Relaxed structures from a DFT study of octafluorocyclobutane adsorbed on Si0.5Ge0.5(100)-(2×1), with one H on each dimer atom

They can include metastable forms and reference structures, such as a clean host or a free molecule. Learned potentials proposed many of the starting structures, and made any amorphous part.

A slab (C4F8Ge28H24Si28), relaxed in r2SCAN+rVV10 with the first 32 atoms held:
92
Lattice="11.0667 0 0 0 11.0667 0 0 0 32" pbc="T T F"
H 3.598 0.842 5.015
H 9.121 0.841 5.006
H 4.704 1.916 5.021
H 10.257 1.954 5.036
H 0.807 3.582 5.037
H 6.372 3.599 5.017
H 1.93 4.685 5.029
H 7.483 4.721 5.046
H 9.133 6.326 5.044
H 3.584 6.371 5
H 4.724 7.489 5.036
H 10.237 7.505 5.044
H 0.831 9.102 5.049
H 6.342 9.119 5.042
H 1.928 10.234 5.017
H 7.467 10.225 5.018
Ge 2.767 0 5.959
Ge 8.3 0 5.959
Si 0 2.767 5.959
Ge 5.533 2.767 5.959
Ge 2.767 5.533 5.959
Si 8.3 5.533 5.959
Si 0 8.3 5.959
Si 5.533 8.3 5.959
Si 1.383 1.383 7.343
Ge 6.917 1.383 7.343
Si 4.15 4.15 7.343
Ge 9.683 4.15 7.343
Si 1.383 6.917 7.343
Si 6.917 6.917 7.343
Ge 4.15 9.683 7.343
Ge 9.683 9.683 7.343
Si 2.724 2.807 8.676
Si 0.05 5.513 8.704
Ge 5.533 5.533 8.72
Ge 2.753 8.276 8.74
Si 8.258 8.303 8.689
Si 5.55 11.047 8.715
Ge 11.064 0.046 8.759
Ge 8.332 2.741 8.786
Ge 4.119 1.385 9.986
Ge 9.665 6.9 9.988
Si 1.367 4.129 10.138
Si 6.933 4.164 10.059
Si 1.395 9.701 10.052
Si 9.718 1.402 10.227
Ge 4.159 6.915 10.22
Ge 6.906 9.667 10.169
Ge 5.536 2.778 11.366
Si 8.279 5.543 11.357
Ge 11.054 8.327 11.362
Si 2.768 11.055 11.35
Si 0.037 2.767 11.584
Ge 2.727 5.49 11.624
Si 5.533 8.302 11.633
Ge 8.344 11.065 11.63
Si 1.46 1.284 12.818
Si 6.982 6.838 12.837
Si 4.081 9.77 12.828
Ge 6.835 1.441 12.928
Ge 9.63 4.24 12.858
Ge 1.285 6.992 12.933
Si 9.782 9.617 12.907
Ge 4.226 4.074 12.956
Si 5.006 0.444 14.096
Ge 3.272 2.155 14.132
Si 6.064 5.081 14.117
Si 10.503 6.075 14.123
Ge 8.781 7.8 14.107
Ge 2.267 8.882 14.125
Si 0.51 10.595 14.073
Ge 7.775 3.326 14.167
H 5.351 0.033 15.489
H 5.726 5.508 15.507
H 10.799 5.714 15.537
H 8.361 8.165 15.539
H 0.167 11.012 15.465
H 2.859 2.439 15.577
H 8.184 2.983 15.609
H 2.676 8.55 15.568
F 2.473 5.212 15.785
F 0.642 3.402 16.574
C 2.144 5.27 17.08
F 4.179 3.963 17.4
F 1.863 6.529 17.425
C 1.039 4.242 17.535
C 3.182 4.58 18.042
F 11.046 4.805 18.119
F 2.314 2.309 18.332
C 2.06 3.6 18.549
F 3.673 5.386 18.983
F 1.726 3.796 19.827

A slab (C4F8Ge28H24Si28), relaxed in r2SCAN+rVV10 with the first 32 atoms held:
92
Lattice="11.0667 0 0 0 11.0667 0 0 0 32" pbc="T T F"
H 3.598 0.842 5.015
H 9.121 0.841 5.006
H 4.704 1.916 5.021
H 10.257 1.954 5.036
H 0.807 3.582 5.037
H 6.372 3.599 5.017
H 1.93 4.685 5.029
H 7.483 4.721 5.046
H 9.133 6.326 5.044
H 3.584 6.371 5
H 4.724 7.489 5.036
H 10.237 7.505 5.044
H 0.831 9.102 5.049
H 6.342 9.119 5.042
H 1.928 10.234 5.017
H 7.467 10.225 5.018
Ge 2.767 0 5.959
Ge 8.3 0 5.959
Si 0 2.767 5.959
Ge 5.533 2.767 5.959
Ge 2.767 5.533 5.959
Si 8.3 5.533 5.959
Si 0 8.3 5.959
Si 5.533 8.3 5.959
Si 1.383 1.383 7.343
Ge 6.917 1.383 7.343
Si 4.15 4.15 7.343
Ge 9.683 4.15 7.343
Si 1.383 6.917 7.343
Si 6.917 6.917 7.343
Ge 4.15 9.683 7.343
Ge 9.683 9.683 7.343
Si 2.725 2.807 8.676
Si 0.05 5.513 8.704
Ge 5.532 5.533 8.72
Ge 2.753 8.277 8.741
Si 8.259 8.303 8.689
Si 5.549 11.047 8.715
Ge 11.065 0.046 8.759
Ge 8.333 2.741 8.786
Ge 4.118 1.384 9.987
Ge 9.666 6.9 9.989
Si 1.368 4.128 10.139
Si 6.933 4.163 10.057
Si 1.395 9.701 10.054
Si 9.719 1.402 10.228
Ge 4.158 6.915 10.22
Ge 6.907 9.666 10.17
Ge 5.538 2.777 11.364
Si 8.278 5.542 11.355
Ge 11.056 8.326 11.364
Si 2.767 11.055 11.355
Si 0.038 2.766 11.586
Ge 2.727 5.49 11.623
Si 5.533 8.301 11.633
Ge 8.346 11.063 11.63
Si 1.46 1.284 12.826
Si 6.982 6.838 12.838
Si 4.08 9.768 12.829
Ge 6.838 1.44 12.927
Ge 9.629 4.24 12.854
Ge 1.284 6.988 12.935
Si 9.783 9.615 12.907
Ge 4.23 4.075 12.953
Si 5.011 0.44 14.095
Ge 3.281 2.156 14.131
Si 6.067 5.078 14.117
Si 10.501 6.071 14.123
Ge 8.783 7.798 14.106
Ge 2.269 8.877 14.128
Si 0.511 10.591 14.078
Ge 7.778 3.324 14.165
H 5.356 0.031 15.488
H 5.725 5.496 15.509
H 10.79 5.7 15.532
H 8.363 8.162 15.538
H 0.166 11.004 15.471
H 2.893 2.445 15.586
H 8.189 2.982 15.606
H 2.68 8.542 15.57
F 2.421 5.208 15.844
F 0.54 3.39 16.48
C 2.436 4.811 17.122
C 1.34 3.738 17.492
F 3.673 4.455 17.476
F 1.263 6.917 17.514
F 1.833 2.648 18.084
C 1.767 5.835 18.113
F 10.501 5.106 18.185
C 0.685 4.759 18.497
F 2.555 6.197 19.128
F 0.749 4.367 19.772

A slab (C4F8Ge28H24Si28), relaxed in r2SCAN+rVV10 with the first 32 atoms held:
92
Lattice="11.0667 0 0 0 11.0667 0 0 0 32" pbc="T T F"
H 3.598 0.842 5.015
H 9.121 0.841 5.006
H 4.704 1.916 5.021
H 10.257 1.954 5.036
H 0.807 3.582 5.037
H 6.372 3.599 5.017
H 1.93 4.685 5.029
H 7.483 4.721 5.046
H 9.133 6.326 5.044
H 3.584 6.371 5
H 4.724 7.489 5.036
H 10.237 7.505 5.044
H 0.831 9.102 5.049
H 6.342 9.119 5.042
H 1.928 10.234 5.017
H 7.467 10.225 5.018
Ge 2.767 0 5.959
Ge 8.3 0 5.959
Si 0 2.767 5.959
Ge 5.533 2.767 5.959
Ge 2.767 5.533 5.959
Si 8.3 5.533 5.959
Si 0 8.3 5.959
Si 5.533 8.3 5.959
Si 1.383 1.383 7.343
Ge 6.917 1.383 7.343
Si 4.15 4.15 7.343
Ge 9.683 4.15 7.343
Si 1.383 6.917 7.343
Si 6.917 6.917 7.343
Ge 4.15 9.683 7.343
Ge 9.683 9.683 7.343
Si 2.725 2.807 8.674
Si 0.052 5.513 8.701
Ge 5.533 5.533 8.722
Ge 2.754 8.277 8.743
Si 8.258 8.303 8.688
Si 5.549 11.046 8.714
Ge 11.065 0.045 8.761
Ge 8.332 2.74 8.787
Ge 4.118 1.383 9.984
Ge 9.666 6.899 9.983
Si 1.372 4.131 10.134
Si 6.933 4.162 10.061
Si 1.396 9.7 10.057
Si 9.715 1.398 10.229
Ge 4.162 6.919 10.224
Ge 6.902 9.663 10.168
Ge 5.533 2.773 11.366
Si 8.283 5.544 11.353
Ge 11.051 8.322 11.362
Si 2.77 11.056 11.356
Si 0.041 2.767 11.572
Ge 2.732 5.493 11.623
Si 5.536 8.304 11.646
Ge 8.336 11.054 11.63
Si 1.46 1.294 12.814
Ge 9.64 4.238 12.843
Si 6.995 6.836 12.843
Si 4.08 9.777 12.845
Ge 6.827 1.43 12.928
Ge 1.283 6.987 12.933
Si 9.773 9.606 12.907
Ge 4.23 4.075 12.955
Si 4.993 0.458 14.118
Ge 3.255 2.178 14.148
Ge 7.794 3.308 14.144
Si 6.092 5.057 14.1
Si 10.522 6.048 14.137
Ge 8.798 7.781 14.124
Ge 2.243 8.896 14.113
Si 0.494 10.607 14.057
H 5.346 0.044 15.508
H 5.803 5.448 15.504
H 10.857 5.643 15.533
H 0.156 11.015 15.453
H 2.813 2.514 15.581
H 8.198 2.973 15.59
H 8.369 8.151 15.552
H 2.601 8.604 15.577
F 3.088 5.844 15.829
F 4.938 7.669 16.541
C 3.075 6.184 17.122
F 4.346 4.121 17.416
F 1.831 6.486 17.503
C 4.135 7.276 17.535
C 3.782 5.142 18.068
F 3.607 8.339 18.145
F 6.08 5.965 18.232
C 4.808 6.247 18.519
F 3.004 4.684 19.051
F 4.69 6.588 19.805

A slab (C4F8Ge28H24Si28), relaxed in r2SCAN+rVV10 with the first 32 atoms held:
92
Lattice="11.0667 0 0 0 11.0667 0 0 0 32" pbc="T T F"
H 3.598 0.842 5.015
H 9.121 0.841 5.006
H 4.704 1.916 5.021
H 10.257 1.954 5.036
H 0.807 3.582 5.037
H 6.372 3.599 5.017
H 1.93 4.685 5.029
H 7.483 4.721 5.046
H 9.133 6.326 5.044
H 3.584 6.371 5
H 4.724 7.489 5.036
H 10.237 7.505 5.044
H 0.831 9.102 5.049
H 6.342 9.119 5.042
H 1.928 10.234 5.017
H 7.467 10.225 5.018
Ge 2.767 0 5.959
Ge 8.3 0 5.959
Si 0 2.767 5.959
Ge 5.533 2.767 5.959
Ge 2.767 5.533 5.959
Si 8.3 5.533 5.959
Si 0 8.3 5.959
Si 5.533 8.3 5.959
Si 1.383 1.383 7.343
Ge 6.917 1.383 7.343
Si 4.15 4.15 7.343
Ge 9.683 4.15 7.343
Si 1.383 6.917 7.343
Si 6.917 6.917 7.343
Ge 4.15 9.683 7.343
Ge 9.683 9.683 7.343
Si 2.724 2.808 8.676
Si 0.051 5.512 8.704
Ge 5.532 5.533 8.72
Ge 2.753 8.277 8.741
Si 8.259 8.303 8.689
Si 5.55 11.048 8.715
Ge 11.065 0.046 8.76
Ge 8.332 2.741 8.786
Ge 4.119 1.386 9.986
Ge 9.667 6.9 9.988
Si 1.368 4.128 10.139
Si 6.932 4.163 10.058
Si 1.395 9.7 10.054
Si 9.719 1.402 10.228
Ge 4.157 6.913 10.221
Ge 6.907 9.667 10.168
Ge 5.535 2.778 11.367
Si 8.279 5.543 11.353
Ge 11.056 8.324 11.366
Si 2.768 11.056 11.351
Si 0.038 2.766 11.586
Ge 2.725 5.489 11.627
Si 5.533 8.301 11.63
Ge 8.345 11.064 11.63
Si 1.461 1.283 12.824
Si 6.982 6.838 12.832
Si 4.082 9.768 12.824
Ge 6.837 1.44 12.928
Ge 9.628 4.24 12.854
Ge 1.284 6.988 12.941
Si 9.783 9.616 12.907
Ge 4.227 4.074 12.96
Si 5.012 0.438 14.095
Ge 3.28 2.151 14.136
Si 6.067 5.083 14.116
Si 10.495 6.072 14.126
Ge 8.778 7.801 14.105
Ge 2.273 8.879 14.126
Si 0.513 10.59 14.076
Ge 7.775 3.327 14.165
H 5.357 0.024 15.487
H 5.733 5.516 15.504
H 10.771 5.697 15.54
H 8.356 8.164 15.537
H 0.168 11.005 15.468
H 2.876 2.424 15.591
H 8.186 2.985 15.606
H 2.697 8.552 15.565
F 2.437 5.222 15.803
F 1.021 3.812 16.722
C 1.949 4.737 16.957
F 4.302 4.134 17.403
F 1.345 7.09 17.405
C 3.1 4.328 17.943
C 1.54 5.888 17.944
F 3.809 6.597 18.342
F 2.755 3.275 18.697
F 0.489 5.541 18.697
C 2.897 5.685 18.706
F 2.823 5.61 20.033
